Relaxed structures: P-6m2 MoP(0001) on C2/m AlWO4(20-1)

8 cells of MoP(0001) on 2 of AlWO4(20-1), with [10-10] along [010]; the film is strained by +2.1% and −2.5% in the plane and +0.3% along its normal. The learned potential PET-MAD placed the film on the substrate, for up to three pairs of terminations. DFT then relaxed up to 6 Å on each side of the interface, with the rest of the substrate held and the rest of the film rigid, and the same atoms of each slab alone.

The interface (28 Al, 32 Mo, 112 O, 32 P and 28 W atoms), relaxed in r2SCAN+rVV10:
232
Lattice="5.7096 0 0 0 12.6005 0 0 0 48" pbc="T T F"
O 0.003 0.028 6.503
O 2.857 6.328 6.503
O -0.001 6.24 6.754
O 2.854 12.54 6.754
O 1.408 1.936 7.879
O 4.301 1.933 7.878
O 1.464 4.305 7.873
O 4.245 4.303 7.873
W 1.528 6.264 7.896
W 4.185 6.264 7.892
O 1.446 8.233 7.878
O 4.263 8.236 7.879
O 1.391 10.604 7.873
O 4.318 10.605 7.873
W 1.33 12.564 7.892
W 4.383 12.565 7.896
Al 0 3.148 8.079
Al 2.855 9.448 8.079
Al 2.855 3.077 8.239
Al 0 9.378 8.239
O 0 6.297 9.249
O 2.855 12.597 9.249
O 2.853 6.253 9.374
O 5.708 12.553 9.374
O 5.707 3.159 9.851
O 2.853 9.459 9.851
O 2.856 3.108 10.024
O 0.001 9.408 10.024
Al 2.854 0.025 11.175
Al 5.709 6.325 11.175
O 1.387 1.226 11.267
O 4.321 1.225 11.268
W 1.299 3.134 11.338
W 4.411 3.133 11.337
O 1.399 5.04 11.271
O 4.31 5.04 11.271
O 1.466 7.525 11.268
O 4.242 7.527 11.267
W 1.556 9.433 11.337
W 4.154 9.434 11.338
O 1.456 11.34 11.271
O 4.254 11.34 11.271
Al 2.854 6.242 11.381
Al 5.709 12.543 11.381
O 2.855 3.146 12.616
O 0 9.446 12.616
O 0 3.112 12.805
O 2.855 9.412 12.805
O 2.855 0.006 13.106
O 0 6.307 13.106
O 2.855 6.273 13.295
O 0 12.573 13.295
Al 2.855 3.166 14.489
Al 0 9.466 14.489
O 1.448 1.886 14.598
O 4.261 1.886 14.598
O 1.407 4.386 14.588
O 4.303 4.386 14.588
W 1.302 6.286 14.593
W 4.407 6.286 14.593
O 1.407 8.186 14.598
O 4.303 8.186 14.598
O 1.448 10.686 14.588
O 4.261 10.686 14.588
W 1.552 12.586 14.593
W 4.157 12.586 14.593
Al 0 3.106 14.697
Al 2.855 9.406 14.697
O 0 -0.001 15.892
O 2.855 6.3 15.892
O 0 6.266 16.08
O 2.855 12.566 16.08
O 2.855 3.16 16.381
O 0 9.46 16.381
O 0 3.126 16.57
O 2.855 9.426 16.57
Al 0 0.02 17.765
Al 2.855 6.32 17.765
O 1.448 1.239 17.863
O 4.261 1.239 17.863
W 1.552 3.14 17.868
W 4.157 3.14 17.868
O 1.448 5.04 17.873
O 4.261 5.04 17.873
O 1.407 7.54 17.863
O 4.303 7.54 17.863
W 1.302 9.44 17.868
W 4.407 9.44 17.868
O 1.407 11.34 17.873
O 4.303 11.34 17.873
Al 0 6.26 17.972
Al 2.855 12.56 17.972
O 0 3.153 19.167
O 2.855 9.453 19.167
O 2.855 3.119 19.355
O 0 9.419 19.355
O 0 0.014 19.657
O 2.855 6.314 19.657
O 0 6.28 19.845
O 2.855 12.58 19.845
Al 0 3.173 21.04
Al 2.855 9.473 21.04
O 1.407 1.893 21.149
O 4.303 1.893 21.149
O 1.448 4.393 21.139
O 4.261 4.393 21.139
W 1.552 6.293 21.144
W 4.157 6.293 21.144
O 1.448 8.194 21.149
O 4.261 8.194 21.149
O 1.407 10.693 21.139
O 4.303 10.693 21.139
W 1.302 12.593 21.144
W 4.407 12.593 21.144
Al 2.855 3.113 21.248
Al 0 9.413 21.248
O 2.855 0.006 22.442
O 0 6.307 22.442
O 2.855 6.273 22.631
O 0 12.573 22.631
O 0 3.167 22.932
O 2.855 9.467 22.932
O 2.855 3.133 23.12
O 0 9.433 23.12
Al 2.848 0.033 24.289
Al 0.005 6.333 24.273
O 1.397 1.246 24.407
O 4.297 1.252 24.409
W 1.292 3.141 24.423
W 4.418 3.145 24.427
O 1.409 5.044 24.444
O 4.306 5.045 24.449
O 1.456 7.548 24.394
O 4.262 7.549 24.406
W 1.565 9.441 24.422
W 4.146 9.444 24.424
Al 2.858 6.266 24.507
O 1.442 11.347 24.461
O 4.253 11.345 24.455
Al 5.699 12.569 24.523
O 2.843 3.149 25.784
O 0.011 9.432 25.773
O 0.013 3.094 25.966
O 2.847 9.386 25.963
O 0.03 6.391 26.137
O 2.843 0.092 26.172
O 5.674 0.054 26.401
O 2.866 6.332 26.379
Al 2.861 3.234 27.594
W 1.277 6.308 27.646
W 4.505 6.346 27.641
Al 0.003 9.519 27.574
W 1.579 0.002 27.662
W 4.056 0.025 27.7
Al 5.691 3.135 27.784
O 4.313 4.418 27.78
Al 2.878 9.439 27.788
O 4.271 10.7 27.782
O 1.464 1.971 28.021
O 1.409 8.256 28.006
O 1.428 10.613 28.03
O 4.2 2.052 28.127
O 1.414 4.332 28.064
O 4.364 8.339 28.111
O 5.703 0.077 28.984
O 2.876 6.339 28.962
O 0.082 6.332 29.26
O 2.606 12.491 29.351
Mo 1.351 1.479 30.334
Mo 1.575 7.727 30.365
Mo 1.588 10.531 30.43
Mo 4.25 2.658 30.496
Mo 1.492 4.205 30.466
Mo 4.328 8.966 30.489
Mo 4.161 5.892 30.601
Mo 4.489 12.246 30.626
P 3.397 10.591 31.924
P 3.286 1.167 31.962
P 0.38 2.81 32.004
P 3.289 4.252 31.963
P 0.512 5.926 31.957
P 3.325 7.523 32.002
P 0.46 9.094 31.967
P 0.637 12.197 31.98
Mo 1.454 1.206 33.595
Mo 4.275 2.743 33.626
Mo 1.447 4.322 33.613
Mo 4.279 5.895 33.606
Mo 1.454 7.505 33.593
Mo 4.322 9.055 33.62
Mo 1.486 10.617 33.607
Mo 4.336 12.204 33.603
P 3.339 1.163 35.207
P 0.471 2.762 35.21
P 3.33 4.336 35.21
P 0.473 5.913 35.181
P 3.342 7.479 35.206
P 0.486 9.061 35.204
P 3.354 10.639 35.2
P 0.493 12.202 35.19
Mo 1.46 1.183 36.79
Mo 4.315 2.758 36.79
Mo 1.46 4.333 36.79
Mo 4.315 5.908 36.79
Mo 1.46 7.483 36.79
Mo 4.315 9.058 36.79
Mo 1.46 10.633 36.79
Mo 4.315 12.208 36.79
P 3.342 1.181 38.389
P 0.487 2.756 38.389
P 3.342 4.331 38.389
P 0.487 5.906 38.389
P 3.342 7.482 38.389
P 0.487 9.057 38.389
P 3.342 10.632 38.389
P 0.487 12.207 38.389
Mo 1.459 1.179 39.976
Mo 4.314 2.754 39.976
Mo 1.459 4.329 39.976
Mo 4.314 5.904 39.976
Mo 1.459 7.479 39.976
Mo 4.314 9.054 39.976
Mo 1.459 10.629 39.976
Mo 4.314 12.204 39.976
P 3.339 1.177 41.57
P 0.484 2.752 41.57
P 3.339 4.327 41.57
P 0.484 5.902 41.57
P 3.339 7.477 41.57
P 0.484 9.052 41.57
P 3.339 10.627 41.57
P 0.484 12.202 41.57

The strained slab of P-6m2 MoP(0001) alone (32 Mo and 32 P atoms), relaxed in r2SCAN+rVV10:
64
Lattice="5.7096 0 0 0 12.6005 0 0 0 25.6" pbc="T T F"
Mo 1.473 1.267 7.298
Mo 4.327 2.843 7.298
Mo 1.472 4.418 7.298
Mo 4.327 5.992 7.298
Mo 1.473 7.568 7.298
Mo 4.326 9.143 7.298
Mo 1.473 10.718 7.298
Mo 4.326 12.293 7.298
P 3.331 1.268 8.695
P 0.476 2.842 8.695
P 3.331 4.418 8.695
P 0.476 5.993 8.695
P 3.331 7.568 8.695
P 0.476 9.143 8.694
P 3.331 10.718 8.695
P 0.476 12.293 8.694
Mo 1.456 1.267 10.373
Mo 4.311 2.842 10.373
Mo 1.456 4.418 10.373
Mo 4.311 5.993 10.373
Mo 1.456 7.568 10.373
Mo 4.311 9.143 10.373
Mo 1.456 10.718 10.373
Mo 4.311 12.293 10.373
P 3.338 1.268 11.952
P 0.483 2.842 11.952
P 3.338 4.418 11.952
P 0.483 5.993 11.952
P 3.338 7.568 11.952
P 0.483 9.143 11.952
P 3.338 10.718 11.952
P 0.483 12.293 11.952
Mo 1.459 1.267 13.556
Mo 4.314 2.842 13.556
Mo 1.459 4.418 13.556
Mo 4.314 5.993 13.556
Mo 1.459 7.568 13.556
Mo 4.314 9.143 13.556
Mo 1.459 10.718 13.556
Mo 4.314 12.293 13.556
P 3.342 1.266 15.154
P 0.487 2.841 15.154
P 3.342 4.416 15.154
P 0.487 5.991 15.154
P 3.342 7.566 15.154
P 0.487 9.142 15.154
P 3.342 10.716 15.154
P 0.487 12.292 15.154
Mo 1.458 1.264 16.741
Mo 4.313 2.839 16.741
Mo 1.458 4.414 16.741
Mo 4.313 5.989 16.741
Mo 1.458 7.564 16.741
Mo 4.313 9.139 16.741
Mo 1.458 10.714 16.741
Mo 4.313 12.289 16.741
P 3.339 1.262 18.336
P 0.484 2.837 18.336
P 3.339 4.412 18.336
P 0.484 5.987 18.336
P 3.339 7.562 18.336
P 0.484 9.137 18.336
P 3.339 10.712 18.336
P 0.484 12.287 18.336

The interface (28 Al, 32 Mo, 112 O, 32 P and 28 W atoms), relaxed in r2SCAN+rVV10:
232
Lattice="5.7096 0 0 0 12.6005 0 0 0 50.4" pbc="T T F"
O 0.003 0.028 7.614
O 2.857 6.328 7.614
O -0.001 6.24 7.864
O 2.854 12.54 7.864
O 1.408 1.936 8.989
O 4.301 1.933 8.988
O 1.464 4.305 8.983
O 4.245 4.303 8.983
W 1.528 6.264 9.006
W 4.185 6.264 9.003
O 1.446 8.233 8.988
O 4.263 8.236 8.989
O 1.391 10.604 8.983
O 4.318 10.605 8.983
W 1.33 12.564 9.003
W 4.383 12.565 9.006
Al 0 3.148 9.189
Al 2.855 9.448 9.189
Al 2.855 3.077 9.35
Al 0 9.378 9.35
O 0 6.297 10.36
O 2.855 12.597 10.36
O 2.853 6.253 10.484
O 5.708 12.553 10.484
O 5.707 3.159 10.961
O 2.853 9.459 10.961
O 2.856 3.108 11.134
O 0.001 9.408 11.134
Al 2.854 0.025 12.286
Al 5.709 6.325 12.286
O 1.387 1.226 12.377
O 4.321 1.225 12.378
W 1.299 3.134 12.448
W 4.411 3.133 12.448
O 1.399 5.04 12.381
O 4.31 5.04 12.382
O 1.466 7.525 12.378
O 4.242 7.527 12.377
W 1.556 9.433 12.448
W 4.154 9.434 12.448
O 1.456 11.34 12.382
O 4.254 11.34 12.381
Al 2.854 6.242 12.491
Al 5.709 12.543 12.491
O 2.855 3.146 13.727
O 0 9.446 13.727
O 0 3.112 13.916
O 2.855 9.412 13.916
O 2.855 0.006 14.217
O 0 6.307 14.217
O 2.855 6.273 14.405
O 0 12.573 14.405
Al 2.855 3.166 15.6
Al 0 9.466 15.6
O 1.448 1.886 15.709
O 4.261 1.886 15.709
O 1.407 4.386 15.699
O 4.303 4.386 15.699
W 1.302 6.286 15.704
W 4.407 6.286 15.704
O 1.407 8.186 15.709
O 4.303 8.186 15.709
O 1.448 10.686 15.699
O 4.261 10.686 15.699
W 1.552 12.586 15.704
W 4.157 12.586 15.704
Al 0 3.106 15.808
Al 2.855 9.406 15.808
O 0 -0.001 17.002
O 2.855 6.3 17.002
O 0 6.266 17.191
O 2.855 12.566 17.191
O 2.855 3.16 17.492
O 0 9.46 17.492
O 0 3.126 17.681
O 2.855 9.426 17.681
Al 0 0.02 18.875
Al 2.855 6.32 18.875
O 1.448 1.239 18.974
O 4.261 1.239 18.974
W 1.552 3.14 18.979
W 4.157 3.14 18.979
O 1.448 5.04 18.984
O 4.261 5.04 18.984
O 1.407 7.54 18.974
O 4.303 7.54 18.974
W 1.302 9.44 18.979
W 4.407 9.44 18.979
O 1.407 11.34 18.984
O 4.303 11.34 18.984
Al 0 6.26 19.083
Al 2.855 12.56 19.083
O 0 3.153 20.277
O 2.855 9.453 20.277
O 2.855 3.119 20.466
O 0 9.419 20.466
O 0 0.014 20.767
O 2.855 6.314 20.767
O 0 6.28 20.956
O 2.855 12.58 20.956
Al 0 3.173 22.15
O 1.448 4.393 22.249
O 4.261 4.393 22.249
Al 2.855 9.473 22.15
O 1.407 10.693 22.249
O 4.303 10.693 22.249
O 1.407 1.893 22.259
O 4.303 1.893 22.259
W 1.552 6.293 22.254
W 4.157 6.293 22.254
O 1.448 8.194 22.259
O 4.261 8.194 22.259
W 1.302 12.593 22.254
W 4.407 12.593 22.254
Al 2.855 3.113 22.358
Al 0 9.413 22.358
O 2.855 0.006 23.552
O 0 6.307 23.552
O 2.855 6.273 23.741
O 0 12.573 23.741
O 0 3.167 24.042
O 2.855 9.467 24.042
O 2.855 3.133 24.231
O 0 9.433 24.231
Al 2.853 0.032 25.414
Al 5.708 6.329 25.41
O 1.404 1.248 25.526
O 4.302 1.249 25.526
W 1.298 3.147 25.529
W 4.412 3.147 25.528
O 1.406 5.045 25.536
O 4.301 5.045 25.536
O 4.259 7.55 25.529
O 1.447 7.55 25.529
W 1.556 9.448 25.533
W 4.153 9.448 25.533
O 1.446 11.347 25.545
O 4.26 11.347 25.545
Al 2.853 6.266 25.643
Al 5.708 12.569 25.647
O 2.854 3.158 26.837
O 5.708 9.47 26.847
O 5.709 3.122 27.03
O 2.854 9.417 27.038
O 2.851 0.031 27.299
O 5.705 6.317 27.289
O 5.704 0.004 27.525
O 2.849 6.285 27.517
Al 2.855 3.176 28.678
Al 5.707 9.508 28.694
W 1.598 0 28.806
W 4.101 0.004 28.81
W 1.244 6.299 28.8
W 4.454 6.304 28.795
O 4.247 1.942 28.944
Al 0.001 3.138 28.898
O 1.419 4.364 28.917
O 4.289 4.364 28.934
O 1.377 8.233 28.95
O 4.324 8.235 28.937
Al 2.852 9.384 28.913
O 1.444 10.668 28.939
O 1.462 1.944 28.956
O 4.258 10.669 28.951
O 5.705 0.186 30.228
O 2.848 6.142 30.217
O 5.694 6.465 30.396
O 2.84 12.407 30.404
P 2.93 2.435 31.705
P 0.073 3.817 31.676
P 2.909 8.777 31.683
P 0.057 10.16 31.705
P 0.04 0.652 31.809
P 2.896 5.646 31.789
P 0.036 6.998 31.928
P 2.89 11.901 31.945
Mo 1.042 2.328 33.295
Mo 3.898 3.961 33.281
Mo 1.067 5.418 33.333
Mo 3.848 7.163 33.34
Mo 1.049 8.668 33.319
Mo 3.905 10.237 33.329
Mo 3.921 0.869 33.358
Mo 0.995 11.743 33.362
P 0.084 0.775 34.933
P 2.909 2.4 34.932
P 0.052 3.899 34.926
P 2.937 5.524 34.913
P 0.076 7.058 34.901
P 2.932 11.836 34.919
P 2.902 8.694 34.954
P 0.049 10.201 34.96
Mo 3.89 0.799 36.516
Mo 1.033 2.356 36.513
Mo 3.888 3.946 36.509
Mo 1.034 5.5 36.508
Mo 3.887 7.09 36.511
Mo 1.029 8.648 36.516
Mo 3.884 10.244 36.52
Mo 1.033 11.806 36.519
P 0.059 0.786 38.119
P 2.914 2.361 38.119
P 0.059 3.936 38.119
P 2.914 5.511 38.119
P 0.059 7.086 38.119
P 2.914 8.661 38.119
P 0.059 10.236 38.119
P 2.914 11.811 38.119
Mo 3.887 0.786 39.699
Mo 1.033 2.362 39.699
Mo 3.887 3.937 39.699
Mo 1.033 5.512 39.699
Mo 3.887 7.087 39.699
Mo 1.033 8.662 39.699
Mo 3.887 10.237 39.699
Mo 1.033 11.812 39.699
P 0.06 0.786 41.367
P 2.915 2.361 41.367
P 0.06 3.937 41.367
P 2.915 5.512 41.367
P 0.06 7.087 41.367
P 2.915 8.662 41.367
P 0.06 10.237 41.367
P 2.915 11.812 41.367
Mo 3.907 0.786 42.796
Mo 1.053 2.362 42.796
Mo 3.907 3.937 42.796
Mo 1.053 5.512 42.796
Mo 3.907 7.087 42.796
Mo 1.053 8.662 42.796
Mo 3.907 10.237 42.796
Mo 1.053 11.812 42.796

The strained slab of P-6m2 MoP(0001) alone (32 Mo and 32 P atoms), relaxed in r2SCAN+rVV10:
64
Lattice="5.7096 0 0 0 12.6005 0 0 0 25.6" pbc="T T F"
P 0.055 0.787 7.263
P 2.909 2.362 7.263
P 0.055 3.937 7.263
P 2.909 5.513 7.263
P 0.055 7.087 7.263
P 2.909 8.663 7.263
P 0.055 10.238 7.263
P 2.909 11.813 7.263
Mo 3.887 0.788 8.85
Mo 1.033 2.363 8.85
Mo 3.887 3.938 8.85
Mo 1.033 5.513 8.85
Mo 3.887 7.088 8.85
Mo 1.033 8.663 8.85
Mo 3.887 10.238 8.85
Mo 1.033 11.813 8.85
P 0.058 0.788 10.475
P 2.912 2.363 10.475
P 0.058 3.938 10.475
P 2.912 5.513 10.475
P 0.058 7.088 10.475
P 2.912 8.663 10.475
P 0.058 10.238 10.475
P 2.912 11.813 10.475
Mo 3.882 0.788 12.052
Mo 1.028 2.363 12.053
Mo 3.882 3.938 12.053
Mo 1.028 5.513 12.053
Mo 3.882 7.088 12.052
Mo 1.028 8.663 12.052
Mo 3.882 10.238 12.052
Mo 1.028 11.813 12.052
P 0.052 0.788 13.658
P 2.907 2.363 13.658
P 0.052 3.938 13.658
P 2.907 5.513 13.658
P 0.052 7.088 13.658
P 2.907 8.663 13.658
P 0.052 10.238 13.658
P 2.907 11.813 13.658
Mo 3.88 0.788 15.238
Mo 1.025 2.364 15.238
Mo 3.88 3.939 15.238
Mo 1.025 5.514 15.238
Mo 3.88 7.089 15.238
Mo 1.025 8.664 15.238
Mo 3.88 10.239 15.238
Mo 1.025 11.814 15.238
P 0.053 0.788 16.906
P 2.908 2.363 16.906
P 0.053 3.938 16.906
P 2.908 5.514 16.906
P 0.053 7.089 16.906
P 2.908 8.664 16.906
P 0.053 10.239 16.906
P 2.908 11.814 16.906
Mo 3.9 0.788 18.336
Mo 1.045 2.364 18.336
Mo 3.9 3.939 18.336
Mo 1.045 5.514 18.336
Mo 3.9 7.089 18.336
Mo 1.045 8.664 18.336
Mo 3.9 10.239 18.336
Mo 1.045 11.814 18.336
